Relaxed point defects in HgCd7Te8 (F-43m)

Each is one defect in a periodic cell, named by the atoms that it adds and removes. Nearby atoms may have rearranged, and its site needn't be the most stable one. Unless it was free, the lattice is the bulk crystal's, which may come from another functional.

Cd in place of one Te atom (Cd29Hg4Te31, charge +2), relaxed in r2SCAN+rVV10:
64
Lattice="0 13.0373 0 -13.0373 0 0 0 0 13.0373" pbc="T T T"
Cd -6.56 0.014 0.015
Cd -9.726 3.311 0.009
Cd -13.023 6.477 0.014
Hg -6.531 6.508 0.053
Cd -3.469 9.567 0.209
Hg -12.619 0.419 0.331
Te -8.173 1.625 1.648
Te -11.413 4.864 1.647
Te -4.884 4.874 1.64
Te -1.6 8.127 1.64
Te -8.163 8.155 1.64
Te -4.909 11.436 1.641
Te -1.672 1.636 1.657
Te -11.402 11.366 1.657
Cd -6.547 3.273 3.254
Cd -0.017 3.275 3.289
Cd -9.764 6.488 3.254
Cd -3.268 6.511 3.266
Cd -6.525 9.77 3.267
Cd -0.045 9.8 3.289
Cd -9.762 13.021 3.289
Cd -3.239 12.994 3.291
Te -4.849 1.664 4.848
Te -11.374 8.188 4.846
Te -11.404 1.634 4.881
Te -8.16 4.876 4.905
Te -1.645 4.893 4.907
Te -4.909 8.128 4.879
Te -8.144 11.393 4.907
Te -1.64 11.398 4.931
Hg -6.545 0.108 6.42
Hg -12.928 6.492 6.417
Cd -13.02 0.017 6.48
Cd -9.78 3.257 6.522
Cd -3.255 3.268 6.537
Cd -6.527 6.509 6.509
Cd -9.768 9.78 6.537
Cd -3.282 9.751 6.483
Te -1.599 1.617 8.149
Te -4.912 4.867 8.144
Te -8.169 8.123 8.146
Te -1.655 8.088 8.099
Te -11.42 11.437 8.147
Te -4.947 11.379 8.099
Te -8.152 1.632 8.161
Te -11.407 4.885 8.159
Cd -3.458 0.174 9.589
Cd -12.862 9.581 9.59
Cd -6.517 3.252 9.786
Cd -0.038 3.307 9.767
Cd -3.253 6.449 9.757
Cd -9.786 6.518 9.785
Cd -6.587 9.784 9.757
Cd -9.731 13 9.767
Cd -2.498 10.533 10.524
Te -11.334 1.704 11.321
Te -4.915 8.121 11.342
Te -8.125 4.912 11.397
Te -1.636 4.892 11.429
Te -11.419 8.139 11.45
Te -8.145 11.402 11.429
Te -4.898 1.617 11.45
Cd -3.257 3.284 13.029
Cd -9.754 9.781 13.028

Cd in place of one Te atom (Cd29Hg4Te31, charge +4), relaxed in r2SCAN+rVV10:
64
Lattice="0 13.0373 0 -13.0373 0 0 0 0 13.0373" pbc="T T T"
Cd -3.229 3.272 0.007
Cd -9.766 9.807 0.007
Cd -6.576 0.046 0.055
Cd -9.729 3.308 0.058
Cd -12.991 6.46 0.055
Hg -6.728 6.312 0.313
Hg -12.587 0.452 0.366
Cd -3.647 9.391 0.454
Te -8.142 1.663 1.694
Te -1.643 1.662 1.679
Te -11.374 4.894 1.693
Te -4.803 4.887 1.685
Te -1.559 8.122 1.671
Te -8.15 8.234 1.686
Te -11.375 11.396 1.678
Te -4.915 11.479 1.672
Cd -9.753 0.019 3.297
Cd -13.02 3.284 3.297
Cd -6.507 3.31 3.28
Cd -9.727 6.527 3.281
Cd -3.21 6.544 3.317
Cd -6.492 9.828 3.318
Cd -0.024 9.833 3.274
Cd -3.205 13.014 3.277
Te -4.762 1.721 4.85
Te -11.316 8.276 4.848
Te -11.354 1.684 4.9
Te -8.145 4.891 4.92
Te -1.609 4.902 4.928
Te -4.92 8.117 4.89
Te -8.138 11.426 4.928
Te -1.575 11.462 4.91
Hg -6.75 0.41 6.207
Hg -12.627 6.291 6.207
Cd -3.242 9.792 6.303
Cd -12.97 0.064 6.463
Cd -6.531 6.504 6.525
Cd -9.75 3.287 6.563
Cd -3.199 3.31 6.589
Cd -9.729 9.836 6.591
Te -1.548 1.638 8.15
Te -1.625 8.049 8.057
Te -4.986 11.414 8.054
Te -8.141 1.673 8.231
Te -11.365 4.897 8.229
Te -4.915 4.874 8.156
Te -8.162 8.12 8.155
Te -11.4 11.488 8.152
Cd -3.653 0.426 9.392
Cd -12.615 9.384 9.395
Cd -3.503 9.535 9.5
Cd -6.482 3.289 9.845
Cd -0.017 3.305 9.8
Cd -3.216 6.31 9.799
Cd -9.749 6.554 9.844
Cd -6.724 9.819 9.798
Cd -9.731 13.017 9.803
Te -11.313 1.724 11.346
Te -8.13 4.907 11.427
Te -4.958 8.077 11.412
Te -4.902 1.633 11.498
Te -1.586 4.875 11.478
Te -11.403 8.133 11.499
Te -8.159 11.448 11.48

Cd in place of one Te atom (Cd29Hg4Te31, charge -2), loosely relaxed in r2SCAN+rVV10:
64
Lattice="0 13.0373 0 -13.0373 0 0 0 0 13.0373" pbc="T T T"
Cd -9.919 3.117 0.019
Cd -3.254 3.151 0.047
Cd -9.875 9.768 0.048
Cd -3.002 10.04 0.682
Te -4.966 4.912 1.451
Te -8.11 8.06 1.451
Te -8.055 1.629 1.582
Te -1.529 1.581 1.607
Te -11.409 4.979 1.583
Te -11.432 11.493 1.618
Te -1.485 8.047 1.894
Te -4.995 11.553 1.904
Cd -6.478 3.33 3.206
Cd -0.021 3.314 3.181
Cd -3.346 6.376 3.21
Cd -9.708 6.561 3.205
Cd -6.661 9.687 3.216
Cd -9.714 13.02 3.189
Cd -3.187 0.181 3.353
Cd -12.855 9.847 3.356
Te -11.282 1.756 4.797
Te -4.949 8.082 4.831
Te -8.132 4.906 4.911
Te -1.664 4.854 4.907
Te -8.188 11.363 4.913
Te -1.61 11.425 4.929
Te -4.892 1.76 4.98
Te -11.284 8.137 4.985
Cd -12.92 0.114 6.373
Cd -3.311 9.719 6.446
Hg -6.594 0.063 6.453
Hg -12.985 6.452 6.469
Cd -9.737 3.302 6.608
Cd -6.519 6.517 6.587
Cd -3.298 3.378 6.667
Cd -9.667 9.73 6.672
Te -4.945 11.396 8.034
Te -1.465 1.754 8.073
Te -1.632 8.112 8.058
Te -11.283 11.572 8.078
Te -8.142 1.625 8.23
Te -11.415 4.894 8.232
Te -4.91 4.969 8.34
Te -8.069 8.121 8.34
Cd -0.413 10.372 9.33
Cd -2.715 12.643 9.311
Cd -6.403 3.115 9.92
Cd -9.924 6.632 9.922
Cd -3.233 6.67 9.915
Cd -6.37 9.805 9.91
Cd -9.813 0.112 9.969
Cd -12.926 3.222 9.97
Te -4.548 1.372 11.232
Te -11.658 8.488 11.234
Cd -2.388 10.694 11.219
Te -8.36 4.675 11.327
Te -1.637 4.903 11.462
Te -8.134 11.398 11.462
Te -11.621 1.414 11.653
Te -4.629 8.41 11.671
Hg -6.526 6.495 12.387
Hg -0.662 12.321 12.599
Cd -6.367 0.031 12.937
Cd -12.999 6.669 12.935

Cd in place of one Te atom (Cd29Hg4Te31, charge -4), loosely relaxed in r2SCAN+rVV10:
64
Lattice="0 13.0373 0 -13.0373 0 0 0 0 13.0373" pbc="T T T"
Cd -6.497 0.034 0.045
Cd -12.999 6.536 0.047
Cd -3.204 3.33 0.234
Cd -9.702 9.834 0.237
Cd -2.524 10.498 0.259
Te -1.503 1.512 1.495
Te -4.989 5.062 1.542
Te -7.972 8.047 1.544
Te -11.525 11.532 1.494
Te -8.18 1.64 1.697
Te -11.393 4.851 1.697
Te -1.552 8.17 1.726
Te -4.86 11.478 1.716
Cd -0.059 3.148 3.203
Cd -6.461 3.348 3.2
Cd -9.689 6.574 3.2
Cd -3.308 6.559 3.216
Cd -6.474 9.734 3.212
Cd -9.888 12.979 3.201
Cd -3.206 0.175 3.265
Cd -12.854 9.829 3.269
Te -1.742 4.798 4.778
Te -8.24 11.294 4.776
Te -11.427 1.61 4.935
Te -4.922 1.708 4.93
Te -8.136 4.9 4.932
Te -11.327 8.111 4.935
Te -1.607 11.427 4.878
Te -4.824 8.212 4.976
Hg -0.142 6.45 6.378
Hg -6.589 12.898 6.374
Cd -6.485 6.551 6.543
Cd -9.786 3.253 6.564
Cd -3.286 3.318 6.607
Cd -9.718 9.752 6.609
Cd -0.018 13.015 6.612
Cd -3.179 9.854 6.665
Te -8.161 1.569 8.133
Te -11.468 4.876 8.135
Te -1.415 8.181 8.138
Te -4.862 11.618 8.132
Te -1.667 1.671 8.184
Te -11.368 11.366 8.19
Te -4.879 4.984 8.28
Te -8.051 8.159 8.28
Cd -6.593 3.263 9.763
Cd -9.772 6.445 9.762
Cd -3.159 6.71 9.826
Cd -6.328 9.879 9.828
Cd -9.842 0.061 9.865
Cd -12.976 3.196 9.866
Cd -3.046 0.144 10.25
Cd -12.891 9.999 10.272
Cd -2.547 10.49 10.425
Te -8.405 4.631 11.428
Te -1.62 4.91 11.447
Te -8.128 11.418 11.446
Te -11.723 1.314 11.549
Te -4.948 1.826 11.539
Te -11.204 8.085 11.545
Te -4.517 8.522 11.573
Hg -0.836 12.225 11.92
Hg -6.473 6.565 12.254
Cd -10.035 2.997 13.027

Cd in place of one Te atom (Cd29Hg4Te31, charge -1, atomic moments summing to 0.5 μB), relaxed in r2SCAN+rVV10:
64
Lattice="0 13.0373 0 -13.0373 0 0 0 0 13.0373" pbc="T T T"
Cd -3.238 3.262 0.028
Cd -9.779 9.803 0.028
Cd -2.973 10.053 0.197
Hg -0.921 12.128 0.301
Te -8.135 1.662 1.589
Te -1.591 1.667 1.637
Te -11.373 4.899 1.587
Te -4.914 4.914 1.581
Te -8.127 8.126 1.58
Te -11.376 11.454 1.631
Te -1.564 8.127 1.728
Te -4.903 11.466 1.723
Cd -9.744 0.033 3.232
Cd -13.002 3.292 3.233
Cd -6.519 3.301 3.227
Cd -9.734 6.515 3.226
Cd -3.276 6.496 3.233
Cd -6.539 9.761 3.232
Cd -3.261 0.139 3.286
Cd -12.896 9.779 3.283
Te -1.614 11.422 4.836
Te -11.357 1.678 4.873
Te -4.905 1.722 4.947
Te -8.141 4.895 4.92
Te -1.624 4.894 4.866
Te -11.313 8.132 4.944
Te -4.905 8.132 4.872
Te -8.141 11.413 4.867
Cd -13.015 0.021 6.439
Hg -6.591 0.084 6.485
Hg -12.948 6.445 6.477
Cd -6.505 6.53 6.549
Cd -3.243 9.795 6.451
Cd -9.756 3.28 6.573
Cd -3.257 3.368 6.556
Cd -9.669 9.78 6.556
Te -1.656 8.074 8.046
Te -1.525 1.741 8.073
Te -4.952 11.387 8.056
Te -11.302 11.507 8.077
Te -8.189 1.621 8.238
Te -11.414 4.85 8.236
Te -4.896 4.931 8.242
Te -8.104 8.142 8.241
Cd -3.271 0.094 9.448
Cd -12.948 9.748 9.442
Cd -6.513 3.244 9.836
Cd -9.79 6.523 9.834
Cd -3.25 6.591 9.859
Cd -6.443 9.787 9.859
Cd -9.89 0.118 9.953
Cd -12.916 3.15 9.952
Cd -1.829 11.2 10.878
Te -4.786 1.557 11.369
Te -8.22 4.817 11.445
Te -1.613 4.885 11.411
Te -11.478 8.249 11.369
Te -8.15 11.423 11.411
Te -4.674 8.361 11.535
Te -11.725 1.314 11.682
Hg -6.45 6.591 12.83
Cd -9.939 3.096 12.929
Cd -6.488 -0.001 13.029
Cd -13.035 6.546 13.028

Cd in place of one Te atom (Cd29Hg4Te31, charge -3, atomic moments summing to 0.5 μB), loosely relaxed in r2SCAN+rVV10:
64
Lattice="0 13.0373 0 -13.0373 0 0 0 0 13.0373" pbc="T T T"
Cd -6.467 0.019 0.019
Cd -13.014 6.567 0.02
Cd -3.201 3.287 0.209
Cd -9.749 9.838 0.21
Cd -2.631 10.402 0.317
Te -1.494 1.503 1.511
Te -4.972 5.01 1.55
Te -8.028 8.067 1.549
Te -11.528 11.545 1.514
Te -8.142 1.637 1.664
Te -11.397 4.89 1.664
Te -1.552 8.154 1.76
Te -4.882 11.481 1.758
Cd -0.05 3.182 3.181
Cd -6.47 3.329 3.221
Cd -3.311 6.528 3.233
Cd -9.707 6.565 3.22
Cd -6.507 9.725 3.234
Cd -9.851 12.989 3.182
Cd -3.202 0.175 3.279
Cd -12.859 9.839 3.279
Te -1.702 4.811 4.815
Te -8.227 11.333 4.812
Te -11.379 1.657 4.884
Te -4.909 1.708 4.95
Te -8.135 4.902 4.928
Te -11.327 8.13 4.949
Te -1.607 11.43 4.882
Te -4.847 8.189 4.959
Hg -0.052 6.428 6.407
Hg -6.614 12.982 6.408
Cd -13.013 0.019 6.515
Cd -9.77 3.267 6.568
Cd -3.291 3.336 6.611
Cd -6.495 6.541 6.552
Cd -9.699 9.746 6.61
Cd -3.198 9.84 6.62
Te -1.565 1.721 8.134
Te -1.479 8.144 8.119
Te -11.314 11.466 8.137
Te -4.895 11.56 8.119
Te -8.15 1.606 8.172
Te -11.43 4.888 8.171
Te -4.885 4.976 8.29
Te -8.059 8.152 8.289
Cd -6.522 3.231 9.822
Cd -9.803 6.515 9.821
Cd -9.823 0.105 9.91
Cd -2.966 0.062 9.946
Cd -12.931 3.215 9.909
Cd -3.19 6.681 9.864
Cd -6.356 9.849 9.863
Cd -12.974 10.065 9.95
Cd -2.609 10.428 10.511
Te -8.391 4.646 11.402
Te -4.812 1.682 11.464
Te -1.621 4.901 11.454
Te -11.351 8.222 11.467
Te -8.136 11.415 11.453
Te -11.706 1.332 11.596
Te -4.593 8.445 11.621
Hg -0.853 12.183 12.091
Hg -6.52 6.523 12.391
Cd -10.005 3.028 13.036
